Relaxed surfaces of PBeLiO4 (R3)

Miller indices refer to the conventional cell with roughly a = 13.0 Å, c = 8.6 Å. A slab's termination, or an adsorbate's site, needn't be the most stable one. Unless it was free, the lattice is the bulk crystal's, which may come from another functional.

A (11-20) slab (12 Be, 12 Li, 48 O and 12 P atoms), relaxed in r2SCAN with the first 35 atoms held:
84
Lattice="7.9532 0 0 3.053 7.9701 0 0 0 27.1065" pbc="T T F"
O 8.03 0.705 11.416
O 2.438 5.893 11.397
O 4.958 5.197 11.485
O 6.141 7.426 11.53
O 5.535 0.466 11.585
O 3.501 2.168 11.552
O 1.274 3.293 11.709
O 7.442 5.281 11.698
O 6.632 2.723 12.004
P 6.768 1.193 12.147
Li 8.774 6.536 12.225
Be 7.812 3.84 12.315
Be 3.639 5.439 12.407
Li 1.568 0.157 12.51
P 2.497 2.829 12.515
O 3.191 4.041 13.171
O 3.975 6.609 13.462
O 6.907 0.863 13.645
O 2.059 1.797 13.568
O 8.031 4.02 13.918
O 8.746 6.428 14.162
Li 7.406 2.406 14.759
Be 9.499 7.751 14.775
P 8.365 5.134 14.914
P 4.176 6.738 14.978
Li 3.23 4.006 15.125
Be 2.197 1.408 15.155
O 5.316 7.742 15.262
O 4.526 5.363 15.551
O 2.869 7.254 15.6
O 5.4 0.517 15.801
O 3.512 2.164 15.757
O 5.855 3.021 15.779
O 9.529 4.703 15.82
O 7.135 5.398 15.794
O 6.47 2.803 6.996
O 5.731 7.93 7.461
O 3.201 2.426 7.857
Li 5.007 6.491 8.252
P 6.665 2.774 8.446
P 2.888 1.044 8.456
Li 5.673 0.054 8.672
Be 3.958 3.446 8.665
O 7.828 3.721 8.975
O 6.985 1.371 9.054
O 5.38 3.31 9.213
Be 7.763 5.211 9.223
O 9.032 6.116 9.309
O 3.406 6.987 9.32
O 4.084 0.701 9.413
O 1.671 1.275 9.4
O 3.007 4.51 9.355
O 6.395 5.896 9.55
Li 1.491 3.103 9.743
Be 0.285 0.635 9.761
P 2.513 5.872 9.86
Be 4.027 0.717 10.999
Li 5.071 3.301 11.101
P 6.203 5.968 11.082
O 0.89 1.889 16.025
Li 6.977 7.215 16.235
P 4.928 1.907 16.266
Be 5.814 4.621 16.255
Be 9.485 4.691 17.485
Li 10.531 7.18 17.54
P 8.688 1.973 17.552
O 4.884 1.913 17.817
O 5.61 4.698 17.817
O 3.084 4.44 17.931
O 7.427 1.202 17.983
O 8.639 3.408 18.033
O 8.968 6.137 17.98
O 1.935 1.241 18.232
O 6.762 7.285 18.174
Be 5.305 7.68 18.395
O 4.169 6.638 18.504
Be 6.008 1.149 18.56
P 4.331 5.07 18.594
Li 3.294 2.644 18.731
P 7.987 6.756 19.018
O 5.646 0.061 19.536
Li 6.416 4.474 19.87
O 4.508 4.517 19.979
O 7.563 5.831 20.096

A (21-31) slab (18 Be, 18 Li, 72 O and 18 P atoms), relaxed in r2SCAN with the first 46 atoms held:
126
Lattice="7.9532 0 0 -0.6028 13.5755 0 0 0 25.3727" pbc="T T F"
Be 0.296 4.321 10.806
Be 3.036 12.423 10.79
Li 5.022 1.347 10.964
Li 1.903 6.96 11.058
O 4.026 4.435 11.212
O 1.404 8.847 11.309
O 6.839 12.898 11.34
Li 5.68 5.378 11.494
Li 0.218 11.542 11.47
O 4.355 13.072 11.488
O 1.632 3.835 11.564
O 6.976 3.981 11.762
O 4.509 8.061 11.819
O 1.836 12.501 11.895
Li 4.018 10.007 11.974
Li 1.424 2.008 12.065
P 2.861 4.485 12.214
P 5.616 12.605 12.22
O 5.538 11.088 12.504
O 5.319 2.293 12.614
O 2.528 5.937 12.563
P 1.265 9.267 12.784
P 6.626 3.042 12.918
O 0.032 10.173 12.934
O 2.95 1.112 13.022
O 7.766 2.023 13.144
O 5.641 6.273 13.232
P 4.947 7.651 13.235
O 2.527 10.042 13.196
P 1.878 13.24 13.243
O 3.243 3.702 13.49
Be 6.464 10.222 13.545
O 5.774 13.369 13.544
Be 3.996 2.246 13.577
O 1.129 7.987 13.635
O 5.951 8.689 13.77
O 0.459 13.257 13.841
Be 2.309 6.855 13.89
Be 7.7 0.633 14.013
O 6.426 3.874 14.192
O 3.724 7.624 14.164
O 2.802 12.493 14.227
Be 6.089 5.404 14.567
Be 2.747 10.878 14.582
Li 7.472 7.904 14.74
Li 4.353 13.517 14.834
Li 0.377 0.992 7.273
O 0.802 11.668 7.415
O 7.029 2.238 7.563
O 2.041 6.453 7.619
O 4.579 6.534 7.621
O 6.618 10.218 7.611
Li 1.303 8.072 7.689
Li 2.359 12.59 7.749
Li 5.708 5.046 7.785
O 2.103 1.097 7.905
Li 5.67 8.195 7.876
O 3.992 11.04 8.007
Be 5.505 11.287 7.963
Li 1.033 4.821 8.143
O 7.294 5.965 8.13
P -0.324 11.236 8.289
P 3.315 6.131 8.379
O 6.537 12.366 8.498
O 3.231 4.601 8.644
O 2.206 9.396 8.766
P 6.825 2.722 8.973
O 5.567 3.604 9.123
P 3.525 10.065 9.139
O 0.029 8.091 9.175
O 4.655 9.045 9.344
P 2.508 1.039 9.359
O 0.113 3.539 9.409
P 7.402 6.681 9.458
O 2.666 13.264 9.511
Be 4.011 3.678 9.694
O 0.124 10.698 9.676
O 3.339 6.851 9.769
Be 0.903 9.283 9.82
O 3.442 2.141 9.876
O 6.647 1.502 9.954
O 6.024 6.823 10.136
O 1.26 0.979 10.295
Be 4.635 7.654 10.259
Be 7.743 0.508 10.363
O 0.378 5.931 10.441
O 3.343 10.874 10.425
O 6.467 11.022 14.993
O 4.406 1.761 15.053
O 1.964 5.863 15.134
Li 0.145 11.994 15.207
Li 3.394 4.545 15.257
O 7.442 6.105 15.264
O 4.084 10.371 15.332
O 7.501 0.849 15.612
O 1.489 10.577 15.625
O 4.948 5.543 15.712
Li 3.937 8.538 15.794
P 0.721 5.63 16.026
P 5.293 11.042 15.994
O 0.562 4.149 16.421
O 4.87 12.455 16.377
P 4.277 2.186 16.537
O -0.1 8.862 16.527
O 2.986 3.067 16.585
O 5.433 7.772 16.729
P 1.219 9.596 16.771
Be 1.499 3.004 16.853
O 2.363 8.604 16.957
Be 6.383 8.893 17.031
P 7.918 0.696 17.052
O 5.45 2.924 17.053
P 5.065 6.269 17.078
O 0.263 12.954 17.093
O 5.738 10.286 17.25
O 4.101 0.853 17.331
O 0.965 6.414 17.319
Be 5.394 0.043 17.41
Be 2.338 7.07 17.4
Li 6.735 4.034 17.534
O 0.815 1.834 17.571
O 3.633 6.363 17.649
Be 0.708 11.849 17.878
O 6.755 0.429 18.003
O 6.054 5.681 18.012
O 1.078 10.456 18.072

A (3-1-21) slab (18 Be, 18 Li, 72 O and 18 P atoms), relaxed in r2SCAN with the first 51 atoms held:
126
Lattice="7.9532 0 0 0.6028 13.5755 0 0 0 25.5056" pbc="T T F"
O 0.638 4.035 10.657
Li 3.271 2.923 10.847
Be 1.564 5.381 10.806
Li 6.927 8.21 10.923
Be 5.25 10.594 10.998
O 5.58 5.189 11.148
O 0.5 9.503 11.144
Li 2.506 11.66 11.122
O 3.13 13.48 11.146
O 3.085 4.898 11.184
Li 7.071 4.189 11.851
O 6.565 10.974 11.886
O 6.426 2.4 11.971
P 4.318 5.273 12.022
O 1.051 6.413 11.961
O 3.926 10.665 11.956
Li 2.572 7.656 12.081
P 7.984 10.485 12.23
Li 6.283 12.896 12.202
O 0.955 11.718 12.311
O 3.243 1.91 12.501
P 2.861 0.413 12.55
O 4.182 6.688 12.622
O 6.777 7.329 12.632
P 8 6.539 13.122
O 4.629 13.18 13.144
O 6.976 0.313 13.22
O 4.457 4.273 13.185
O 2.508 9.113 13.337
P 3.768 9.981 13.324
P 6.626 1.796 13.367
Be 5.362 7.524 13.425
O 1.632 0.229 13.451
Be 0.899 12.904 13.463
O 7.562 5.132 13.56
O 4.991 9.086 13.564
O 7.942 9.767 13.589
Be 3.996 2.784 13.668
O 7.766 2.545 14.093
O 5.319 1.955 14.159
O 0.741 7.296 14.274
Be 1.189 8.889 14.263
O 3.691 11.054 14.433
Li 6.324 9.941 14.623
Be 4.617 12.4 14.582
Li 1.424 1.653 14.699
Be 7.7 4.037 14.774
O 2.95 2.947 14.92
Li 4.956 5.103 14.898
O 5.58 6.923 14.922
O 0.68 12.208 14.924
Li 3.009 9.916 7.103
O 2.225 11.558 7.101
Li 7.364 4.808 7.313
O 8.159 6.432 7.35
O 5.744 2.617 7.359
Li 6.851 1.17 7.799
O 3.577 3.849 7.956
O 0.809 3.534 8.128
Be 2.323 3.099 8.237
O 4.06 8.965 8.156
O 6.399 13.241 8.172
O 8 11.195 8.283
P 5.061 3.47 8.379
P 1.507 11.704 8.404
O 5.819 4.799 8.529
Li 3.288 5.889 8.542
Be 6.687 11.735 8.548
P 0.48 6.95 8.73
O 3.473 0.238 8.825
O 0.9 8.417 8.767
O 1.516 13.171 8.955
P 5.377 13.277 9.333
O 1.631 6.08 9.378
O 4.579 6.916 9.459
P 4.223 8.425 9.542
O 2.12 10.808 9.51
Be 2.123 0.355 9.625
O 7.367 2.028 9.627
O 1.96 2.158 9.576
P 0.579 2.968 9.568
O 5.42 11.719 9.634
Be 5.838 5.973 9.695
O 7.211 6.762 9.686
O 4.881 2.791 9.763
Be 1.601 9.299 9.9
O 5.362 9.148 10.329
O 2.938 8.517 10.404
Be 5.983 1.9 10.529
O 5.382 0.401 10.559
O 6.136 11.898 14.911
O 1.073 4.447 15.643
O 4.137 13.478 15.697
O 6.383 4.076 15.754
O 1.265 9.321 15.828
P 7.366 12.218 15.778
Li 5.036 1.079 15.891
Li 0.815 6.364 15.94
Li 2.258 11.126 15.898
P 2.488 3.981 15.964
O 3.44 5.199 16.001
P 6.074 7.359 16.322
O 6.348 8.924 16.34
O 6.607 0.061 16.395
O 1.298 0.801 16.353
Be 7.793 0.99 16.745
Be 3.505 6.556 16.804
O 7.248 6.623 16.814
Be 7.693 9.645 16.911
O 7.48 11.188 16.89
P 3.128 13.549 16.886
O 2.147 7.224 16.998
O 7.478 2.385 17.22
O 4.981 2.617 17.197
P 6.306 3.425 17.162
O 4.808 7.227 17.232
P 1.846 8.747 17.208
O 2.454 3.382 17.394
O 2.699 12.215 17.358
O 3.081 9.485 17.565
Be 3.574 2.313 17.7
Li 4.816 9.195 17.666
O 3.193 0.875 17.952
O 0.605 8.969 18.061
Li 0.511 3.755 18.233
O 6.556 4.317 18.323
